Relaxed surfaces of ThGeO (I41/amd)

Miller indices refer to the conventional cell with roughly a = 4.0 Å, c = 27.4 Å. A slab's termination, or an adsorbate's site, needn't be the most stable one. Unless it was free, the lattice is the bulk crystal's, which may come from another functional.

A (105) slab (12 Ge, 12 O and 12 Th atoms), relaxed in RPBE:
36
Lattice="4.0623 0 0 -2.0312 17.1422 0 0 0 24.6499" pbc="T T F"
Ge 0 8.047 7.832
O 0 4.419 7.953
Ge 2.031 15.631 8.506
Th 2.031 5.563 8.679
Th 0 2.276 8.814
O 2.031 12.23 8.784
Ge 0 16.958 9.221
O 2.031 3.187 9.381
Th 0 13.369 9.526
Th 2.031 10.096 9.574
Ge 0 7.688 10.272
O 0 11.104 10.334
O 0 1.982 11.067
Ge 0 5.324 11.083
Th 2.031 16.788 11.837
Th 2.031 3.057 11.977
O 2.031 9.904 11.973
Ge 2.031 13.287 11.972
O 2.031 0.768 12.677
Th 2.031 7.614 12.672
Ge 0 14.527 12.678
Th 0 11.025 12.813
Ge 0 5.347 13.567
O 0 8.689 13.583
O 2.031 16.709 14.316
Ge 0 2.983 14.377
Th 2.031 0.576 15.076
Th 2.031 14.445 15.123
O 2.031 7.484 15.269
Ge 2.031 10.855 15.428
Th 0 8.395 15.836
O 0 15.583 15.865
Th 2.031 5.109 15.97
Ge 0 12.182 16.144
O 0 6.252 16.696
Ge 0 2.624 16.817

A (105) slab with N added as an adsorbate (24 Ge, 1 N, 24 O and 24 Th atoms), relaxed in RPBE with the first 44 atoms held:
73
Lattice="8.1247 0 0 -2.0312 17.1422 0 0 0 24.6499" pbc="T T F"
Ge 0 8.047 6.582
Ge 4.062 8.047 6.582
O 0 4.419 6.703
O 4.062 4.419 6.703
Ge 2.031 15.631 7.256
Ge 6.094 15.631 7.256
Th 2.031 5.563 7.429
Th 6.094 5.563 7.429
O 2.031 12.23 7.534
O 6.094 12.23 7.534
Th 0 2.276 7.564
Th 4.062 2.276 7.564
Ge 0 16.958 7.971
Ge 4.062 16.958 7.971
O 2.031 3.187 8.131
O 6.094 3.187 8.131
Th 2.031 10.096 8.324
Th 6.094 10.096 8.324
Th 0 13.369 8.276
Th 4.062 13.369 8.276
Ge 0 7.688 9.022
Ge 4.062 7.688 9.022
O 0 11.104 9.084
O 4.062 11.104 9.084
O 0 1.982 9.817
O 4.062 1.982 9.817
Ge 0 5.324 9.833
Ge 4.062 5.324 9.833
Th 2.031 16.788 10.587
Th 6.094 16.788 10.587
Th 2.031 3.057 10.727
Th 6.094 3.057 10.727
O 2.031 9.904 10.723
O 6.094 9.904 10.723
Ge 2.031 13.287 10.722
Ge 6.094 13.287 10.722
O 2.031 0.768 11.427
O 6.094 0.768 11.427
Th 2.031 7.614 11.422
Th 6.094 7.614 11.422
Ge 0 14.527 11.428
Ge 4.062 14.527 11.428
Th 0 11.025 11.563
Th 4.062 11.025 11.563
Ge 0 5.399 12.304
Ge 4.062 5.353 12.312
O 0.001 8.703 12.345
O 4.062 8.702 12.345
O 6.094 16.528 12.907
Ge 4.063 2.963 13.12
O 2.031 16.625 13.065
Ge -0.001 3.104 13.19
Th 1.925 0.568 13.925
Th 6.199 0.569 13.926
Th 6.093 14.418 13.93
Th 2.031 14.473 13.899
Ge 2.027 10.967 14.035
Ge 6.098 10.969 14.031
O 2.036 7.536 14.057
O 6.089 7.539 14.059
Th 0.001 8.415 14.584
Th 4.061 8.466 14.59
O -0.01 15.48 14.612
O 4.072 15.479 14.612
Th 2.072 5.154 14.692
Th 6.052 5.155 14.692
Ge 0.001 12.018 15.147
Ge 4.061 12.011 15.147
N 0 0.93 15.16
O 0 6.236 15.43
O 4.063 6.302 15.44
Ge 4.064 2.692 15.568
Ge -0.002 2.737 15.745

A (105) slab with N added as an adsorbate (24 Ge, 1 N, 24 O and 24 Th atoms), relaxed in RPBE with the first 44 atoms held:
73
Lattice="8.1247 0 0 -2.0312 17.1422 0 0 0 24.6499" pbc="T T F"
Ge 0 8.047 6.582
Ge 4.062 8.047 6.582
O 0 4.419 6.703
O 4.062 4.419 6.703
Ge 2.031 15.631 7.256
Ge 6.094 15.631 7.256
Th 2.031 5.563 7.429
Th 6.094 5.563 7.429
O 2.031 12.23 7.534
O 6.094 12.23 7.534
Th 0 2.276 7.564
Th 4.062 2.276 7.564
Ge 0 16.958 7.971
Ge 4.062 16.958 7.971
O 2.031 3.187 8.131
O 6.094 3.187 8.131
Th 2.031 10.096 8.324
Th 6.094 10.096 8.324
Th 0 13.369 8.276
Th 4.062 13.369 8.276
Ge 0 7.688 9.022
Ge 4.062 7.688 9.022
O 0 11.104 9.084
O 4.062 11.104 9.084
O 0 1.982 9.817
O 4.062 1.982 9.817
Ge 0 5.324 9.833
Ge 4.062 5.324 9.833
Th 2.031 16.788 10.587
Th 6.094 16.788 10.587
Th 2.031 3.057 10.727
Th 6.094 3.057 10.727
O 2.031 9.904 10.723
O 6.094 9.904 10.723
Ge 2.031 13.287 10.722
Ge 6.094 13.287 10.722
O 2.031 0.768 11.427
O 6.094 0.768 11.427
Th 2.031 7.614 11.422
Th 6.094 7.614 11.422
Ge 0 14.527 11.428
Ge 4.062 14.527 11.428
Th 0 11.025 11.563
Th 4.062 11.025 11.563
Ge -0.034 5.325 12.296
Ge 4.094 5.325 12.297
O -0.006 8.709 12.313
O 4.067 8.709 12.313
O 2.027 16.73 13.049
O 6.098 16.717 13.048
Ge -0.019 2.98 13.126
Ge 4.081 2.979 13.124
Th 2.029 0.629 13.826
Th 6.095 0.624 13.822
O 2.03 7.348 13.778
Th 2.03 14.542 13.932
Th 6.093 14.499 13.885
Ge 6.094 11.095 13.996
O 6.091 7.518 14.136
Ge 2.029 11.011 14.129
O 4.041 15.647 14.634
O 0.021 15.658 14.638
Th 2.03 5.1 14.718
Th 6.092 5.257 14.735
Th 0.159 8.454 14.667
Th 3.901 8.453 14.667
Ge -0.036 12.309 14.92
Ge 4.098 12.307 14.917
O 0.076 6.229 15.439
O 3.983 6.228 15.439
N 2.03 9.465 15.436
Ge -0.038 2.629 15.573
Ge 4.098 2.632 15.571
